Relaxed surfaces of MoMnP (Pnma)

Miller indices refer to the conventional cell with roughly a = 5.9 Å, b = 3.7 Å, c = 6.8 Å. A slab's termination, or an adsorbate's site, needn't be the most stable one. Unless it was free, the lattice is the bulk crystal's, which may come from another functional.

A (112) slab (20 Mn, 20 Mo and 20 P atoms, net moment 0.1 μB), relaxed in r2SCAN:
60
Lattice="6.9167 0 0 -2.9593 9.4247 0 0 0 25.2457" pbc="T T F"
Mn 0.844 5.999 7.188
P -0.632 4.175 7.301
P 2.005 1.926 7.357
Mn 4.022 0.74 7.719
Mn -1.606 9.09 7.743
Mo 4.033 3.444 7.899
P 2.964 5.66 8.176
P 0.357 7.976 8.24
Mo 2.822 8.073 8.187
Mo -0.406 1.694 8.272
Mn 1.442 3.889 8.48
Mo -1.602 6.234 8.465
Mn -0.748 4.099 9.685
P 4.666 2.255 9.764
P -2.701 9.419 9.839
Mo 2.29 1.792 9.918
Mo 1.196 6.3 10.035
Mn -0.778 8.314 10.282
Mo 1.697 9.21 10.325
Mo 3.638 4.495 10.447
Mn 3.677 7.17 10.367
P 1.201 3.799 10.853
P -1.246 6.046 10.867
Mn -0.284 1.945 10.963
P 2.71 0.356 12.001
Mn 4.237 2.139 11.992
P 2.254 7.464 12.135
Mo -2.64 9.092 12.343
Mn 1.777 5.237 12.523
Mo -0.821 4.257 12.559
Mn 4.159 6.261 12.722
Mo -0.16 7.241 12.687
Mo 1.66 2.406 12.903
P 3.682 4.034 13.11
P 6.185 1.717 13.245
Mn 1.699 9.359 13.254
Mn 2.263 0.128 14.283
P 0.265 5.452 14.379
P -2.182 7.699 14.392
Mo 2.298 7.003 14.799
Mo 4.239 2.288 14.92
Mn 2.259 4.328 14.878
Mn -0.202 3.184 14.964
Mo 4.74 5.198 15.211
Mo 6.605 0.281 15.327
P 1.72 2.079 15.406
P 1.27 9.243 15.481
Mn -0.233 7.399 15.561
Mo 0.622 5.264 16.781
Mn 4.494 7.609 16.765
Mo 2.385 0.379 16.973
P 5.579 3.522 17.006
Mo 3.114 3.425 17.059
P 2.972 5.838 17.07
Mo 1.903 8.054 17.347
Mn 4.874 1.333 17.527
Mn 0.625 2.408 17.503
P -0.027 0.147 17.889
P -0.349 7.323 17.945
Mn 5.092 5.499 18.058

A (210) slab (20 Mn, 20 Mo and 20 P atoms), relaxed in r2SCAN:
60
Lattice="7.0528 0 0 0 9.4287 0 0 0 24.9204" pbc="T T F"
P 0.942 0.59 7.171
P 2.586 5.304 7.171
Mn 3.206 0.175 7.609
Mn 0.321 4.89 7.606
Mn 6.616 2.4 7.678
Mn 3.964 7.115 7.68
Mo 2.263 2.882 7.763
Mo 1.264 7.596 7.764
P 4.483 1.951 8.351
Mo 4.644 4.507 8.428
P 6.097 6.666 8.352
Mo 5.937 9.222 8.428
P 0.856 3.2 9.585
P 2.671 7.914 9.586
Mo 1.258 0.6 9.74
Mo 2.269 5.314 9.739
Mn 3.135 2.761 10.139
Mn 0.392 7.476 10.14
Mn 3.954 0.314 10.22
Mn 6.626 5.028 10.22
Mo 5.888 2.284 10.495
Mo 4.692 6.999 10.495
P 4.446 4.538 10.823
P 6.133 9.252 10.823
P 2.627 1.319 11.9
P 0.9 6.033 11.9
Mo 1.197 3.514 12.023
Mo 2.329 8.229 12.023
Mn 0.435 0.877 12.366
Mn 3.092 5.591 12.366
Mn 3.961 3.118 12.554
Mn 6.618 7.833 12.555
Mo 4.724 0.48 12.897
Mo 5.856 5.195 12.898
P 6.153 2.676 13.02
P 4.426 7.39 13.02
P 2.607 4.171 14.097
P 0.92 8.886 14.097
Mo 2.361 1.71 14.426
Mo 1.165 6.425 14.426
Mn 0.427 3.681 14.701
Mn 3.099 8.395 14.7
Mn 6.661 1.234 14.78
Mn 3.918 5.948 14.781
Mo 4.784 3.396 15.181
Mo 5.795 8.109 15.181
P 4.382 0.795 15.334
P 6.196 5.509 15.336
Mo 2.409 4.202 16.493
Mo 1.116 8.916 16.492
P 0.956 2.044 16.569
P 2.57 6.758 16.57
Mo 5.789 1.113 17.156
Mn 3.089 1.595 17.241
Mo 4.79 5.828 17.157
Mn 0.437 6.309 17.242
Mn 6.732 3.819 17.314
Mn 3.847 8.534 17.312
P 4.467 3.405 17.749
P 6.111 8.12 17.749

A (013) slab (24 Mn, 24 Mo and 24 P atoms), relaxed in r2SCAN:
72
Lattice="5.8442 0 0 0 13.1498 0 0 0 25.4691" pbc="T T F"
P 1.506 1.21 7.395
Mn 0.884 3.576 7.368
P 1.415 7.785 7.394
Mn 2.038 10.15 7.369
Mn 4.885 1.555 7.664
Mo 2.677 5.594 7.671
Mn 3.881 8.129 7.664
Mo 0.244 12.169 7.671
P 4.453 3.953 7.837
P 4.313 10.528 7.837
Mo 5.685 6.12 8.378
Mo 3.081 12.695 8.378
Mo 2.711 2.645 9.154
Mo 0.211 9.221 9.154
P 1.493 4.845 9.538
P 1.429 11.42 9.538
Mn 0.799 0.667 9.603
Mn 2.122 7.242 9.603
Mn 3.744 5.201 9.942
Mn 5.022 11.775 9.942
P 4.377 0.927 10.011
P 4.39 7.502 10.01
Mo 5.582 3.292 10.113
Mo 3.184 9.867 10.113
Mo 0.264 6.094 11.282
Mo 2.657 12.669 11.282
P 1.456 1.846 11.431
P 1.466 8.421 11.431
Mn 2.114 4.076 11.593
Mn 0.808 10.651 11.593
Mn 3.745 2.121 11.884
Mn 5.022 8.696 11.884
P 4.378 4.407 12.036
P 4.389 10.982 12.037
Mo 5.619 0.139 12.234
Mo 3.147 6.714 12.233
Mo 0.225 2.983 13.236
Mo 2.697 9.558 13.236
P 1.455 5.29 13.433
P 1.467 11.865 13.433
Mn 2.1 1.001 13.585
Mn 0.823 7.576 13.586
Mn 5.036 5.621 13.876
Mn 3.73 12.196 13.876
P 4.388 1.277 14.038
P 4.378 7.852 14.038
Mo 3.187 3.603 14.187
Mo 5.58 10.178 14.188
Mo 2.66 6.405 15.356
Mo 0.262 12.98 15.356
P 1.467 2.195 15.459
Mn 0.822 4.497 15.527
P 1.455 8.77 15.459
Mn 2.1 11.071 15.528
Mn 5.045 2.456 15.866
P 4.415 4.852 15.931
Mn 3.722 9.03 15.866
P 4.351 11.427 15.931
Mo 3.134 0.477 16.315
Mo 5.633 7.051 16.316
Mo 2.763 3.577 17.091
Mo 0.159 10.152 17.091
P 1.531 5.744 17.632
P 1.391 12.319 17.632
Mn 0.96 1.568 17.805
Mo 5.6 4.103 17.798
Mn 1.963 8.143 17.805
Mo 3.167 10.678 17.798
P 4.338 1.912 18.074
Mn 3.806 6.122 18.101
P 4.429 8.487 18.075
Mn 4.96 12.696 18.101

A (012) slab (20 Mn, 20 Mo and 20 P atoms), relaxed in r2SCAN:
60
Lattice="5.8442 0 0 0 10.2218 0 0 0 26.7877" pbc="T T F"
Mn 0.871 9.606 7.223
P 1.488 7.34 7.567
P 4.44 10.089 7.585
Mo 5.618 2.038 7.811
Mn 4.875 7.702 7.768
Mo 0.284 5.199 8.232
Mn 2.082 3.354 8.317
P 1.641 1.058 8.752
P 4.271 3.821 8.778
Mo 3.086 5.964 8.875
Mo 2.729 9.071 9.093
Mn 3.74 1.534 9.309
Mn 0.81 7.327 9.875
Mo 5.629 10.016 9.875
P 4.421 7.661 10.226
P 1.408 5.02 10.273
Mo 0.242 2.761 10.354
Mn 5.01 5.395 10.594
Mn 2.066 0.923 11.096
Mo 3.151 3.621 11.131
P 1.461 8.895 11.437
P 4.362 1.286 11.514
Mo 2.677 6.59 11.722
Mn 3.744 9.261 11.793
Mn 0.811 4.673 12.439
Mo 5.626 7.386 12.55
P 1.464 2.452 12.719
P 4.403 5.086 12.806
Mo 0.238 0.162 12.975
Mn 5.021 2.82 13.087
Mn 2.099 8.497 13.699
Mo 3.16 0.932 13.811
P 1.481 6.231 13.98
P 4.386 8.865 14.067
Mo 2.704 3.931 14.236
Mn 3.733 6.643 14.347
Mn 0.822 2.055 14.993
Mo 5.6 4.726 15.064
P 4.383 2.422 15.349
P 1.44 10.03 15.272
Mn 4.988 0.171 15.69
Mo 0.228 7.695 15.656
Mn 2.087 5.922 16.192
Mo 3.164 8.555 16.432
P 4.33 6.297 16.513
P 1.499 3.655 16.56
Mo 2.707 1.3 16.911
Mn 3.732 3.989 16.911
Mn 0.818 9.783 17.477
Mo 5.652 2.245 17.692
Mo 0.164 5.352 17.911
P 4.563 0.036 18.034
P 1.349 7.495 18.008
Mn 5.004 7.962 18.469
Mo 3.206 6.118 18.554
Mn 1.953 3.614 19.017
Mo 2.696 9.278 18.975
P 1.518 1.227 19.201
P 4.41 3.976 19.218
Mn 3.793 1.71 19.563
